Relaxed surfaces of K9Ga25As20 (P-43m)

Miller indices refer to the conventional cell with roughly a = 10.8 Å. A slab's termination, or an adsorbate's site, needn't be the most stable one. Unless it was free, the lattice is the bulk crystal's, which may come from another functional.

A (110) slab (40 As, 50 Ga and 18 K atoms), relaxed in r2SCAN+rVV10 with the first 43 atoms held:
108
Lattice="10.7442 0 0 0 15.1946 0 0 0 29.5168" pbc="T T F"
Ga 4.497 2.141 11.998
Ga 9.851 5.496 12.012
Ga 9.851 9.699 12.012
Ga 4.497 13.053 11.998
K 1.954 7.597 12.614
K 7.261 0 12.707
As 9.019 7.597 12.937
As 3.868 0 13.25
Ga 6.247 3.379 13.236
Ga 6.247 11.816 13.236
Ga 0.894 4.232 13.276
Ga 0.894 10.963 13.276
As 0 1.911 13.467
As 5.372 5.709 13.489
As 5.372 9.485 13.489
As 0 13.284 13.467
Ga 1.469 0 14.139
Ga 6.878 7.597 14.114
Ga 5.372 0 15.377
Ga 9.276 1.238 15.377
As 6.876 2.127 15.377
K 3.484 2.671 15.377
K 8.791 4.834 15.377
As 1.725 5.157 15.377
Ga 3.866 6.334 15.377
K 0 7.597 15.377
Ga 3.866 8.861 15.377
As 1.725 10.037 15.377
K 8.791 10.36 15.377
K 3.484 12.524 15.377
As 6.876 13.067 15.377
Ga 9.276 13.957 15.377
Ga 1.469 0 16.615
Ga 6.878 7.597 16.641
As 0 1.911 17.288
As 5.372 5.709 17.265
As 5.372 9.485 17.265
As 0 13.284 17.288
As 3.868 0 17.505
Ga 6.247 3.379 17.519
Ga 0.894 4.232 17.479
Ga 0.894 10.963 17.479
Ga 6.247 11.816 17.519
K 1.419 0 5.703
Ga 5.436 7.597 7.488
As 1.559 2.384 7.703
As 6.925 5.369 7.744
As 6.925 9.825 7.744
As 1.559 12.811 7.703
K 3.452 5.036 7.755
K 3.452 10.158 7.755
K 8.947 2.804 8.004
K 8.947 12.39 8.004
Ga 3.555 1.239 8.096
Ga 3.555 13.955 8.096
Ga 9.018 6.373 8.256
Ga 9.018 8.821 8.256
Ga 1.468 7.597 8.575
Ga 6.734 0 9.599
As 5.35 1.971 9.6
As 5.35 13.224 9.6
As 0.095 5.695 9.721
As 0.095 9.5 9.721
As 9.074 0 9.923
Ga 0.943 3.362 9.87
Ga 6.305 4.349 9.907
As 3.813 7.597 9.933
Ga 6.305 10.845 9.907
Ga 0.943 11.833 9.87
K 6.958 7.597 10.641
K 1.621 0 10.651
Ga 9.847 2.129 11.128
Ga 9.847 13.066 11.128
Ga 4.452 5.515 11.151
Ga 4.452 9.679 11.151
As 2.686 3.786 11.582
As 8.065 3.787 11.6
As 2.686 11.409 11.582
As 8.065 11.407 11.6
K 7.558 0 17.95
K 2.099 7.597 17.902
As 8.87 7.597 18.075
Ga 4.527 2.076 18.78
Ga 9.887 5.522 18.821
Ga 9.887 9.673 18.821
Ga 4.527 13.119 18.78
As 8.151 3.729 19.1
As 2.767 3.811 19.11
As 2.767 11.383 19.11
As 8.151 11.466 19.1
Ga 4.466 5.586 19.618
Ga 4.466 9.608 19.618
Ga 9.835 1.992 19.655
Ga 9.835 13.202 19.655
Ga 0.758 3.66 20.486
Ga 6.116 3.916 20.463
Ga 6.116 11.279 20.463
Ga 0.758 11.534 20.486
K 2.151 0 20.67
As 9.171 0 20.938
As 3.782 7.597 20.862
Ga 6.752 0 21.052
Ga 1.366 7.597 21.064
K 7.548 7.597 21.067
As 5.161 1.801 21.202
As 5.161 13.394 21.202
As 10.579 5.748 21.267
As 10.579 9.446 21.267

A (110) slab (60 As, 75 Ga and 27 K atoms), relaxed in r2SCAN+rVV10 with the first 38 atoms held:
162
Lattice="10.7442 0 0 0 15.1946 0 0 0 37.1141" pbc="T T F"
Ga 1.469 0 16.615
Ga 6.878 7.597 16.641
As 0 1.911 17.288
As 5.372 5.709 17.265
As 5.372 9.485 17.265
As 0 13.284 17.288
As 3.868 0 17.505
Ga 6.247 3.379 17.519
Ga 0.894 4.232 17.479
Ga 0.894 10.963 17.479
Ga 6.247 11.816 17.519
As 9.019 7.597 17.817
K 7.261 0 18.048
K 1.954 7.597 18.14
Ga 9.851 5.496 18.743
Ga 9.851 9.699 18.743
Ga 4.497 2.141 18.756
Ga 4.497 13.053 18.756
As 2.67 3.799 19.176
As 8.074 3.799 19.176
As 2.67 11.396 19.176
As 8.074 11.396 19.176
Ga 9.851 2.102 19.609
Ga 4.497 5.456 19.596
Ga 4.497 9.739 19.596
Ga 9.851 13.093 19.609
K 1.954 0 20.212
K 7.261 7.597 20.304
As 9.019 0 20.535
Ga 6.247 4.218 20.833
As 3.868 7.597 20.847
Ga 6.247 10.976 20.833
Ga 0.894 3.366 20.873
Ga 0.894 11.829 20.873
As 5.372 1.888 21.087
As 0 5.687 21.064
As 0 9.508 21.064
As 5.372 13.307 21.087
K 1.456 0 5.676
Ga 5.407 7.597 7.456
As 1.559 2.375 7.687
As 6.903 5.363 7.741
As 6.903 9.831 7.741
As 1.559 12.82 7.687
K 3.443 5.029 7.751
K 3.443 10.166 7.751
K 8.934 2.802 7.981
K 8.934 12.392 7.981
Ga 3.556 1.238 8.098
Ga 3.556 13.957 8.098
Ga 8.994 6.371 8.248
Ga 8.994 8.823 8.248
Ga 1.46 7.597 8.54
As 5.32 1.965 9.635
As 5.32 13.229 9.635
Ga 6.704 0 9.682
As 0.091 5.681 9.68
As 0.091 9.514 9.68
As 9.056 0 9.895
Ga 0.946 3.35 9.852
Ga 6.281 4.337 9.905
As 3.791 7.597 9.92
Ga 6.281 10.858 9.905
Ga 0.946 11.844 9.852
K 6.888 7.597 10.577
K 1.629 0 10.655
Ga 9.843 2.12 11.096
Ga 4.432 5.511 11.15
Ga 4.432 9.684 11.15
Ga 9.843 13.074 11.096
As 2.667 3.783 11.584
As 8.048 3.764 11.584
As 2.667 11.412 11.584
As 8.048 11.431 11.584
Ga 4.476 2.144 12.038
Ga 9.833 5.471 11.962
Ga 9.833 9.724 11.962
Ga 4.476 13.051 12.038
K 1.813 7.597 12.456
K 7.586 0 12.849
As 8.95 7.597 12.802
As 3.867 0 13.251
Ga 6.25 3.37 13.251
Ga 0.869 4.22 13.267
Ga 0.869 10.975 13.267
Ga 6.25 11.825 13.251
As 10.713 1.882 13.444
As 10.713 13.312 13.444
As 5.369 5.694 13.484
As 5.369 9.501 13.484
Ga 1.467 0 14.146
Ga 6.883 7.597 14.114
K 10.661 7.597 15.281
Ga 5.369 0 15.371
Ga 9.278 1.241 15.406
As 6.873 2.118 15.389
K 3.483 2.696 15.408
K 8.769 4.83 15.358
As 1.695 5.176 15.371
Ga 3.861 6.333 15.362
Ga 3.861 8.861 15.362
As 1.695 10.018 15.371
K 8.769 10.364 15.358
K 3.483 12.499 15.408
As 6.873 13.076 15.389
Ga 9.278 13.954 15.406
Ga 6.897 0 21.729
Ga 1.475 7.597 21.74
Ga 3.839 1.265 22.923
As 1.547 2.213 22.935
K 8.754 2.871 22.892
As 6.849 5.504 22.949
As 6.849 9.691 22.949
K 8.754 12.323 22.892
As 1.547 12.982 22.935
Ga 3.839 13.929 22.923
K 3.378 4.804 22.988
Ga 9.283 6.36 22.958
Ga 5.33 7.597 22.963
Ga 9.283 8.834 22.958
K 3.378 10.391 22.988
K 10.173 0 23.484
Ga 1.464 7.597 24.213
Ga 6.854 0 24.275
As 5.331 1.893 24.809
As 5.331 13.302 24.809
As 10.727 5.699 24.899
As 10.727 9.496 24.899
Ga 0.825 3.314 25.033
Ga 6.208 4.218 25.04
Ga 6.208 10.977 25.04
Ga 0.825 11.881 25.033
As 3.867 7.597 25.074
K 2.164 0 25.457
K 7.554 7.597 25.52
As 8.442 0 26.155
Ga 4.483 5.498 26.332
Ga 4.483 9.697 26.332
Ga 9.791 2.039 26.425
Ga 9.791 13.156 26.425
As 2.711 3.756 26.651
As 8.112 3.892 26.652
As 8.112 11.303 26.652
As 2.711 11.438 26.651
Ga 4.448 2.009 27.176
Ga 4.448 13.185 27.176
Ga 9.793 5.607 27.257
Ga 9.793 9.588 27.257
Ga 6.081 3.693 28
Ga 6.081 11.501 28
Ga 0.726 3.937 28.061
Ga 0.726 11.257 28.061
K 2.104 7.597 28.199
As 3.762 0 28.429
As 9.108 7.597 28.532
Ga 1.339 0 28.634
Ga 6.683 7.597 28.608
As 5.102 5.787 28.759
As 5.102 9.408 28.759
As 10.561 1.861 28.864
As 10.561 13.333 28.864
K 7.54 0 29.213

A (211) slab (60 As, 75 Ga and 27 K atoms), relaxed in r2SCAN+rVV10 with the first 59 atoms held:
162
Lattice="15.1946 0 0 0 18.6096 0 0 0 28.7189" pbc="T T F"
K 4.834 17.482 12.113
K 10.36 17.482 12.113
K 4.927 8.214 12.166
K 10.268 8.214 12.166
K 0 14.418 12.406
K 0 5.075 12.512
Ga 1.264 8.435 12.479
Ga 13.931 8.435 12.479
Ga 1.238 17.762 12.509
Ga 13.957 17.762 12.509
As 1.911 1.56 12.605
As 13.284 1.56 12.605
As 1.888 10.846 12.618
As 13.307 10.846 12.618
Ga 4.232 2.232 13.224
Ga 10.963 2.232 13.224
Ga 4.218 11.558 13.187
Ga 10.976 11.558 13.187
K 7.597 0 13.708
K 7.597 3.384 13.708
As 3.799 4.643 13.695
As 11.396 4.643 13.695
As 7.597 6.699 13.708
Ga 7.597 9.305 13.708
K 7.597 12.576 13.708
As 3.799 13.966 13.721
As 11.396 13.966 13.721
As 7.597 15.621 13.708
Ga 0 1.859 14.193
Ga 0 11.206 14.208
As 1.888 7.763 14.798
As 13.307 7.763 14.798
As 1.911 17.049 14.811
As 13.284 17.049 14.811
Ga 5.456 6.04 14.945
Ga 9.739 6.04 14.945
As 5.47 10.173 14.937
As 9.725 10.173 14.937
Ga 5.496 15.346 14.922
Ga 9.699 15.346 14.922
As 5.157 0.996 15.117
As 10.037 0.996 15.117
As 0 13.402 15.277
Ga 2.141 5.355 15.429
Ga 13.053 5.355 15.429
Ga 2.102 14.638 15.422
Ga 13.093 14.638 15.422
As 0 3.97 15.638
Ga 0 18.447 15.622
Ga 4.218 8.062 15.659
Ga 10.976 8.062 15.659
Ga 0 9.143 15.668
Ga 4.232 17.409 15.651
Ga 10.963 17.409 15.651
K 2.763 11.278 16.499
K 12.432 11.278 16.499
K 2.671 2.011 16.553
K 12.524 2.011 16.553
K 7.597 8.214 16.792
K 6.969 1.832 7.691
K 12.268 14.26 7.935
As 9.617 17.237 7.904
As 5.593 17.253 7.934
K 7.319 11.194 8.03
As 5.681 8.062 8.069
As 9.497 8.097 8.055
K 15.185 6.124 8.168
Ga 6.307 15.053 8.541
Ga 8.786 15.068 8.547
Ga 6.369 5.807 8.61
Ga 8.863 5.819 8.603
Ga 0.153 15.431 8.826
As 11.455 1.722 9.116
As 3.767 11.057 9.11
As 11.462 11.077 9.12
K 15.18 0.107 9.191
As 3.754 1.698 9.157
As 0.008 3.236 9.186
Ga 3.685 17.914 9.239
Ga 3.727 8.672 9.333
Ga 11.466 8.683 9.306
As 0.004 12.89 9.287
Ga 11.498 17.946 9.252
K 0.013 9.724 9.611
Ga 7.602 17.433 9.582
Ga 7.598 8.131 9.753
Ga 1.984 2.896 10.49
Ga 13.218 2.886 10.483
As 2.222 7.202 10.506
As 12.967 7.222 10.498
Ga 2.072 12.294 10.52
As 9.553 13.912 10.544
As 2.174 16.433 10.527
As 13.017 16.449 10.521
As 5.624 4.619 10.596
As 9.59 4.639 10.592
Ga 13.16 12.291 10.574
As 5.649 13.905 10.559
As 7.62 0.977 10.727
Ga 9.811 2.147 10.945
Ga 5.42 2.127 10.982
Ga 5.353 11.458 10.997
Ga 9.837 11.472 10.983
Ga 3.243 4.98 11.215
Ga 11.966 4.985 11.217
As 7.601 10.16 11.241
Ga 7.606 5.997 11.279
Ga 3.302 14.304 11.27
Ga 11.896 14.316 11.313
Ga 7.597 15.301 11.27
K 7.601 17.259 16.567
Ga 6.342 2.24 16.92
Ga 8.899 2.231 16.942
Ga 6.369 11.583 16.871
Ga 8.84 11.605 16.869
As 5.749 4.695 17.039
As 9.474 4.688 17.03
As 5.719 13.98 16.987
As 9.43 14.008 17.013
Ga 11.874 5.196 17.592
Ga 3.371 5.266 17.581
Ga 3.396 14.509 17.638
Ga 11.754 14.629 17.619
As 15.133 0.468 18.092
K 15.179 6.376 18.118
As 0.014 9.588 18.142
As 11.454 17.106 18.144
Ga 0.003 3.062 18.179
As 11.457 7.702 18.2
As 3.771 7.753 18.199
K 15.19 15.367 18.151
As 3.753 17.003 18.163
Ga 7.622 4.861 18.726
Ga 7.517 14.187 18.737
Ga 2.134 -0.001 18.971
As 9.409 10.958 19.247
Ga 9.45 17.965 19.21
As 9.579 1.746 19.341
As 13.116 3.898 19.336
Ga 13.045 9.318 19.264
Ga 2.18 9.351 19.309
As 5.814 10.964 19.263
Ga 5.684 17.921 19.348
As 5.731 1.735 19.386
As 2.094 4.026 19.358
Ga 5.757 8.576 19.38
Ga 9.482 8.569 19.37
As 12.799 13.483 19.551
Ga 12.107 1.626 19.675
Ga 3.337 2.001 19.654
Ga 11.758 11.427 19.662
Ga 3.48 11.48 19.694
As 2.452 13.531 19.652
As 7.58 16.568 19.808
Ga 13.333 17.971 19.857
As 7.619 7.18 20.009
Ga 7.661 2.986 20.672
K 10.319 5.023 20.689
K 4.982 5.102 20.719
K 0.018 11.75 20.664
Ga 7.571 12.332 20.669
K 10.092 14.703 20.868

A (211) slab (60 As, 75 Ga and 27 K atoms), relaxed in r2SCAN+rVV10 with the first 68 atoms held:
162
Lattice="15.1946 0 0 0 18.6096 0 0 0 28.4793" pbc="T T F"
K 2.671 2.011 11.927
K 12.524 2.011 11.927
K 2.763 11.278 11.874
K 12.432 11.278 11.874
Ga 6.334 2.232 12.239
Ga 8.861 2.232 12.239
K 7.597 8.214 12.166
Ga 6.359 11.558 12.27
Ga 8.835 11.558 12.27
K 7.597 17.482 12.273
As 5.709 4.643 12.379
As 9.485 4.643 12.379
As 5.687 13.966 12.366
As 9.508 13.966 12.366
Ga 3.379 5.355 12.947
Ga 11.816 5.355 12.947
Ga 3.366 14.638 12.985
Ga 11.829 14.638 12.985
As 0 0.496 13.469
Ga 0 3.102 13.469
K 0 6.373 13.469
As 3.799 7.763 13.482
As 11.396 7.763 13.482
As 0 9.418 13.469
K 0 12.406 13.469
K 0 15.79 13.469
As 3.799 17.049 13.456
As 11.396 17.049 13.456
Ga 7.597 5.003 13.969
Ga 7.597 14.265 13.953
As 5.709 1.56 14.559
As 9.485 1.56 14.559
As 5.687 10.846 14.572
As 9.508 10.846 14.572
As 2.127 3.97 14.697
As 13.067 3.97 14.697
Ga 2.102 9.143 14.682
Ga 13.093 9.143 14.682
Ga 2.141 18.447 14.705
Ga 13.053 18.447 14.705
As 2.44 13.402 14.877
As 12.755 13.402 14.877
As 7.597 7.199 15.038
Ga 5.496 8.435 15.182
Ga 9.699 8.435 15.182
Ga 5.456 17.762 15.189
Ga 9.739 17.762 15.189
Ga 3.379 1.859 15.42
Ga 11.816 1.859 15.42
Ga 7.597 2.939 15.428
Ga 3.366 11.206 15.412
Ga 11.829 11.206 15.412
Ga 7.597 12.244 15.383
As 7.597 16.376 15.399
K 4.834 5.075 16.26
K 10.36 5.075 16.26
K 4.927 14.418 16.313
K 10.268 14.418 16.313
K 0 2.011 16.553
Ga 1.264 14.638 16.625
Ga 13.931 14.638 16.625
Ga 1.238 5.355 16.656
Ga 13.957 5.355 16.656
K 0 11.278 16.659
As 1.911 7.763 16.752
As 13.284 7.763 16.752
As 1.888 17.049 16.765
As 13.307 17.049 16.765
K 0 13.991 7.344
As 1.969 11.065 7.744
As 13.225 11.065 7.744
As 1.91 1.87 7.839
As 13.285 1.87 7.839
K 0 5.01 7.789
K 7.597 18.505 7.923
Ga 1.252 8.844 8.289
Ga 13.943 8.844 8.289
Ga 1.246 18.213 8.377
Ga 13.948 18.213 8.377
Ga 7.597 9.152 8.571
K 7.597 12.456 8.831
As 3.835 4.862 8.883
As 11.36 4.862 8.883
As 3.836 14.112 8.895
As 11.358 14.112 8.895
As 7.597 6.635 9.037
Ga 3.903 11.714 9.021
Ga 11.291 11.714 9.021
As 7.597 15.611 8.961
Ga 3.868 2.48 9.098
Ga 11.327 2.48 9.098
K 7.597 3.502 9.35
Ga 0 11.213 9.429
Ga 0 1.932 9.52
Ga 5.604 15.28 10.242
Ga 9.591 15.28 10.242
As 5.381 1.002 10.265
As 9.813 1.002 10.265
Ga 5.544 6.097 10.282
Ga 9.65 6.097 10.282
As 1.948 7.711 10.316
As 13.246 7.711 10.316
As 5.428 10.244 10.288
As 9.767 10.244 10.288
As 1.986 17.039 10.369
As 13.209 17.039 10.369
As 0 13.411 10.502
Ga 2.191 14.55 10.722
Ga 13.004 14.55 10.722
Ga 2.239 5.267 10.753
Ga 12.955 5.267 10.753
As 0 3.958 11.013
Ga 4.301 8.112 11.018
Ga 10.894 8.112 11.018
Ga 0 9.099 11.039
Ga 4.364 17.396 10.978
Ga 10.83 17.396 10.978
Ga 0 18.409 11.044
Ga 4.255 17.643 17.351
Ga 10.939 17.643 17.351
Ga 4.209 8.379 17.451
Ga 10.985 8.379 17.451
K 7.597 0.06 17.89
As 7.597 3.132 17.923
K 7.597 9.565 17.888
As 3.844 10.866 17.926
As 11.351 10.866 17.926
As 7.597 12.899 17.85
As 3.838 1.529 17.964
As 11.356 1.529 17.964
Ga 7.597 15.462 17.962
K 7.597 6.217 18.333
Ga 0 7.936 18.423
Ga 0 17.253 18.441
Ga 5.43 3.151 19.046
Ga 9.764 3.151 19.046
As 1.845 4.765 19.042
As 13.349 4.765 19.042
Ga 1.869 2.374 19.145
Ga 13.325 2.374 19.145
As 1.873 14.145 19.106
As 13.322 14.145 19.106
As 5.502 16.401 19.144
As 9.692 16.401 19.144
Ga 1.925 11.736 19.17
Ga 13.269 11.736 19.17
Ga 5.559 12.214 19.205
Ga 9.636 12.214 19.205
Ga 4.319 14.31 19.384
Ga 10.876 14.31 19.384
Ga 4.212 5.29 19.463
Ga 10.982 5.29 19.463
As 5.052 7.455 19.579
As 10.142 7.455 19.579
As 0 0.976 19.739
As 0 10.352 19.707
Ga 0 6.055 20.367
Ga 0 15.43 20.43
K 2.654 17.521 20.468
K 12.541 17.521 20.468
K 2.334 8.395 20.908
K 12.861 8.395 20.908

A (110) slab (80 As, 100 Ga and 36 K atoms), relaxed in r2SCAN+rVV10 with the first 102 atoms held:
216
Lattice="15.1946 0 0 0 21.4885 0 0 0 30.7805" pbc="T T F"
Ga 4.218 4.497 11.998
Ga 10.976 4.497 11.998
As 7.597 6.876 12.012
Ga 3.366 9.851 12.038
Ga 11.829 9.851 12.038
Ga 4.218 15.241 11.998
Ga 10.976 15.241 11.998
As 7.597 17.621 12.012
Ga 3.366 20.595 12.038
Ga 11.829 20.595 12.038
As 5.687 0 12.229
As 9.508 0 12.229
As 5.687 10.744 12.229
As 9.508 10.744 12.229
As 1.888 5.372 12.251
As 13.307 5.372 12.251
As 1.888 16.116 12.251
As 13.307 16.116 12.251
Ga 0 3.866 12.876
Ga 7.597 9.276 12.902
Ga 0 14.61 12.876
Ga 7.597 20.02 12.902
K 0 0 14.139
Ga 6.359 1.469 14.139
Ga 8.835 1.469 14.139
K 2.763 1.954 14.139
K 12.432 1.954 14.139
As 5.47 3.868 14.139
As 9.725 3.868 14.139
Ga 7.597 5.372 14.139
Ga 1.264 6.878 14.139
Ga 13.931 6.878 14.139
K 4.927 7.261 14.139
K 10.268 7.261 14.139
As 2.44 9.019 14.139
As 12.755 9.019 14.139
K 0 10.744 14.139
Ga 6.359 12.213 14.139
Ga 8.835 12.213 14.139
K 2.763 12.698 14.139
K 12.432 12.698 14.139
As 5.47 14.612 14.139
As 9.725 14.612 14.139
Ga 7.597 16.116 14.139
Ga 1.264 17.622 14.139
Ga 13.931 17.622 14.139
K 4.927 18.005 14.139
K 10.268 18.005 14.139
As 2.44 19.763 14.139
As 12.755 19.763 14.139
Ga 0 3.866 15.403
Ga 7.597 9.276 15.377
Ga 0 14.61 15.403
Ga 7.597 20.02 15.377
As 1.888 5.372 16.027
As 13.307 5.372 16.027
As 1.888 16.116 16.027
As 13.307 16.116 16.027
As 5.687 0 16.05
As 9.508 0 16.05
As 5.687 10.744 16.05
As 9.508 10.744 16.05
Ga 3.366 9.851 16.241
Ga 11.829 9.851 16.241
Ga 3.366 20.595 16.241
Ga 11.829 20.595 16.241
Ga 4.218 4.497 16.281
Ga 10.976 4.497 16.281
As 7.597 6.876 16.267
Ga 4.218 15.241 16.281
Ga 10.976 15.241 16.281
As 7.597 17.621 16.267
As 0 1.725 16.579
As 0 12.47 16.579
K 7.597 3.484 16.81
K 7.597 14.228 16.81
K 0 8.791 16.902
K 0 19.535 16.902
Ga 2.102 0.894 17.505
Ga 13.093 0.894 17.505
Ga 5.456 6.247 17.519
Ga 9.739 6.247 17.519
Ga 2.102 11.638 17.505
Ga 13.093 11.638 17.505
Ga 5.456 16.992 17.519
Ga 9.739 16.992 17.519
As 3.799 2.67 17.938
As 11.396 2.67 17.938
As 3.799 8.074 17.938
As 11.396 8.074 17.938
As 3.799 13.414 17.938
As 11.396 13.414 17.938
As 3.799 18.818 17.938
As 11.396 18.818 17.938
Ga 5.496 0.894 18.371
Ga 9.699 0.894 18.371
Ga 2.141 6.247 18.358
Ga 13.053 6.247 18.358
Ga 5.496 11.638 18.371
Ga 9.699 11.638 18.371
Ga 2.141 16.992 18.358
Ga 13.053 16.992 18.358
As 1.82 0.101 8.266
As 13.375 0.101 8.266
K 0 3.108 8.348
As 1.82 10.845 8.266
As 13.375 10.845 8.266
K 0 13.852 8.348
Ga 0 9.259 8.437
Ga 0 20.003 8.437
As 7.597 1.422 8.525
As 6.285 5.696 8.457
As 8.91 5.696 8.457
As 7.597 12.167 8.525
As 6.285 16.441 8.457
As 8.91 16.441 8.457
As 0 6.831 8.655
As 0 17.575 8.655
K 7.597 8.776 8.756
K 7.597 19.521 8.756
Ga 3.95 10.021 9.042
Ga 11.245 10.021 9.042
Ga 3.95 20.765 9.042
Ga 11.245 20.765 9.042
Ga 4.071 4.606 9.078
Ga 11.124 4.606 9.078
Ga 4.071 15.351 9.078
Ga 11.124 15.351 9.078
Ga 5.723 0.846 9.868
Ga 9.472 0.846 9.868
Ga 2.125 6.227 9.856
Ga 13.069 6.227 9.856
Ga 5.723 11.59 9.868
Ga 9.472 11.59 9.868
Ga 2.125 16.971 9.856
Ga 13.069 16.971 9.856
As 3.947 2.552 10.42
As 11.248 2.552 10.42
As 3.792 8 10.411
As 11.402 8 10.411
As 3.947 13.296 10.42
As 11.248 13.296 10.42
As 3.792 18.745 10.411
As 11.402 18.745 10.411
Ga 2.08 0.864 10.693
Ga 13.115 0.864 10.693
Ga 2.08 11.609 10.693
Ga 13.115 11.609 10.693
Ga 5.548 6.289 10.761
Ga 9.647 6.289 10.761
Ga 5.548 17.034 10.761
Ga 9.647 17.034 10.761
K 7.597 3.456 11.08
K 7.597 14.2 11.08
As 0 1.909 11.413
As 0 12.653 11.413
K 0 8.603 11.582
K 0 19.348 11.582
K 0 3.804 18.883
K 0 14.548 18.883
K 7.597 8.859 19.19
K 7.597 19.603 19.19
As 7.597 1.589 19.584
Ga 3.328 4.427 19.628
Ga 11.867 4.427 19.628
As 0 6.942 19.597
As 7.597 12.333 19.584
Ga 3.328 15.171 19.628
Ga 11.867 15.171 19.628
As 0 17.687 19.597
Ga 4.375 9.758 19.679
Ga 10.82 9.758 19.679
Ga 4.375 20.502 19.679
Ga 10.82 20.502 19.679
As 5.656 5.402 19.84
As 9.539 5.402 19.84
As 5.656 16.147 19.84
As 9.539 16.147 19.84
As 2 10.668 19.911
As 13.194 10.668 19.911
As 2 21.412 19.911
As 13.194 21.412 19.911
Ga 0 9.325 19.996
Ga 0 20.069 19.996
Ga 7.597 3.925 20.275
Ga 7.597 14.669 20.275
Ga 1.216 1.745 21.32
Ga 13.979 1.745 21.32
Ga 1.216 12.49 21.32
Ga 13.979 12.49 21.32
K 5.019 1.86 21.682
K 10.176 1.86 21.682
K 2.555 7.241 21.723
K 12.64 7.241 21.723
K 5.019 12.604 21.682
K 10.176 12.604 21.682
K 2.555 17.985 21.723
K 12.64 17.985 21.723
As 2.254 3.8 21.788
As 12.941 3.8 21.788
Ga 6.014 6.896 21.8
Ga 9.181 6.896 21.8
As 2.254 14.545 21.788
As 12.941 14.545 21.788
Ga 6.014 17.64 21.8
Ga 9.181 17.64 21.8
As 5.196 9.117 21.89
As 9.999 9.117 21.89
As 5.196 19.862 21.89
As 9.999 19.862 21.89
Ga 0 5.204 22.231
Ga 0 15.948 22.231
Ga 7.597 5.146 22.651
Ga 7.597 15.891 22.651
K 7.597 8.862 23.966
K 7.597 19.606 23.966
